Relaxed surfaces of CdI2Se3 (P-1)

Miller indices refer to the conventional cell with roughly a = 7.1 Å, b = 7.7 Å, c = 8.2 Å, alpha = 101.8°, beta = 106.1°, gamma = 77.3°. A slab's termination, or an adsorbate's site, needn't be the most stable one. Unless it was free, the lattice is the bulk crystal's, which may come from another functional.

A (001) slab (4 Cd, 8 I and 12 Se atoms), relaxed in r2SCAN with the first 11 atoms held:
24
Lattice="7.1936 0 0 1.8234 7.6282 0 0 0 29.125" pbc="T T F"
Se 5.171 5.259 11.735
Se 4.954 0.915 12.009
Se 4.715 7.52 12.282
Se 8.475 5.695 13.423
Se 6.413 4.673 13.696
Se 6.196 0.328 13.97
I 3.492 2.937 15.155
Cd 4.409 0.275 16.224
I 3.566 6.966 16.46
I 7.203 5.229 17.211
Cd 4.536 4.292 17.446
I 5.696 3.284 5.486
I 2.11 6.405 6.305
Cd 6.239 1.142 7.283
Cd 7.059 4.975 7.326
I 5.769 7.355 8.196
I 7.576 2.835 9.148
I 5.46 1.642 18.503
Se 2.725 4.277 19.729
Se 4.392 7.525 20.024
Se 2.286 6.533 20.289
Se 6.011 4.635 21.389
Se 3.955 3.574 21.637
Se 5.544 6.861 21.964

A (100) slab (4 Cd, 8 I and 12 Se atoms), relaxed in r2SCAN:
24
Lattice="7.8431 0 0 -1.5556 8.2422 0 0 0 25.3787" pbc="T T F"
Se 0.537 6.45 7.211
I 1.234 2.465 7.273
I 5.194 0.996 7.788
Se 6.314 5.643 8.022
Se 2.031 5.697 8.825
Cd 6.775 2.993 9.091
Cd 2.811 1.65 9.483
Se 6.015 7.202 9.808
Se 1.746 7.257 10.609
I 4.384 3.662 10.789
I 0.471 2.175 11.32
Se -0.338 6.481 11.433
Se 2.244 4.609 13.946
I 2.991 0.673 14.059
I 5.365 7.428 14.59
Se 0.16 3.833 14.769
Se 3.734 3.888 15.571
Cd 0.651 1.198 15.896
Cd 2.974 8.097 16.288
Se -0.125 5.394 16.554
Se 3.436 5.447 17.357
I 6.111 1.852 17.591
I 2.227 0.383 18.105
Se 1.369 4.64 18.168

A (001) slab (8 Cd, 16 I and 24 Se atoms), relaxed in r2SCAN with the first 24 atoms held:
48
Lattice="7.8431 0 0 -3.3447 13.993 0 0 0 30.3107" pbc="T T F"
I 1.064 6.95 11.735
I -0.608 13.946 11.735
Se 4.645 3.19 12.921
Se 2.972 10.187 12.921
Se 0.369 2.391 13.195
Se -1.303 9.387 13.195
Se 6.738 4.159 13.468
Se 5.066 11.155 13.468
Se 5.837 0.078 14.609
Se 4.165 7.074 14.609
Se 4.363 1.846 14.881
Se 2.691 8.842 14.881
Se 0.087 1.046 15.155
Se -1.585 8.043 15.155
I 1.996 4.283 16.341
I 0.323 11.28 16.341
Cd -0.38 2.772 17.41
Cd -2.052 9.769 17.41
I 5.931 5.148 17.645
I 4.259 12.144 17.645
I 5.088 1.207 18.396
I 3.416 8.203 18.396
Cd 3.556 3.582 18.632
Cd 1.884 10.579 18.632
Se -0.831 13.841 7.442
I 1.054 7.45 7.617
I 3.846 1.915 8.048
I 5.105 9.364 9.381
Cd 0.961 0.133 9.468
I -0.28 2.709 9.693
Cd -0.893 7.201 9.67
Cd 2.988 7.501 9.69
I 4.811 5.317 9.773
I 3.098 12.744 10.174
Cd 5.149 1.262 10.687
I 1.176 2.121 19.732
I -0.484 9.07 19.694
Se 3.073 5.327 20.843
Se 1.445 12.339 20.913
Se 4.99 11.459 21.19
Se 6.452 4.415 21.498
Se 3.543 13.282 21.453
Se 5.141 6.255 21.633
Se 4.943 2.69 22.482
Se 2.555 9.232 22.586
Se 3.092 3.953 22.817
Se 1.052 10.991 22.83
Se 4.619 10.2 23.143

A (10-1) slab (4 Cd, 8 I and 12 Se atoms), relaxed in r2SCAN with the first 10 atoms held:
24
Lattice="7.8431 0 0 0.1168 9.3404 0 0 0 26.2562" pbc="T T F"
Se 0.029 2.142 11.327
Se 7.591 4.516 11.449
Se 3.597 2.793 11.866
Se 3.315 5.166 11.988
Se 1.222 5.206 13.1
I 2.988 8.802 13.156
Cd 0.497 1.121 13.976
I 6.896 8.141 14.575
I 5.964 2.821 14.706
Cd 4.403 0.501 15.305
I 0.596 7.118 5.806
I 4.349 0.186 7.495
Cd 6.435 7.488 7.786
Cd 2.523 7.471 7.886
I 4.502 5.431 8.111
I 0.503 7.91 9.851
Se 2.119 2.117 10.197
I 2.06 2.172 16.124
Se 3.811 5.772 16.131
Se 1.727 5.786 17.222
Se 1.373 8.107 17.358
Se 5.306 6.43 17.775
Se 4.921 8.771 17.963
Se 2.839 8.769 19.067

A (101) slab (6 Cd, 12 I and 18 Se atoms), relaxed in r2SCAN with the first 17 atoms held:
36
Lattice="7.8431 0 0 -3.2279 12.1047 0 0 0 29.6547" pbc="T T F"
I 3.668 4.714 11.794
I -0.239 6.223 12.207
Se 6.035 1.918 12.299
Se 1.76 1.496 13.031
Se 7.51 0.407 13.257
Cd 1.292 4.279 13.593
Cd 5.229 5.694 13.98
Se -0.988 9.566 14.316
Se 4.762 8.477 14.542
Se 0.486 8.055 15.274
I 6.761 3.75 15.366
I 2.853 5.259 15.779
I 2.112 11.55 16.398
I 1.433 0.955 16.811
Se 4.48 8.754 16.903
Se 0.204 8.333 17.635
Se -1.889 7.243 17.861
I 1.185 8.624 6.481
I -2.716 11.308 7.257
Cd -0.783 9.502 8.341
Cd 3.156 9.542 8.318
I 5.088 7.73 9.325
Se 0.572 2.792 9.786
Se 6.396 1.623 9.988
I 1.186 10.367 10.221
Se 2.108 1.293 10.685
Cd -0.246 11.165 18.221
Cd 6.939 0.384 18.608
Se 0.68 4.339 18.868
Se 6.446 3.227 19.092
Se 2.153 2.873 19.942
I -2.555 10.573 19.999
I 1.36 12.054 20.393
Se 6.016 3.532 21.407
Se 1.73 3.261 22.22
Se -0.298 2.109 22.43
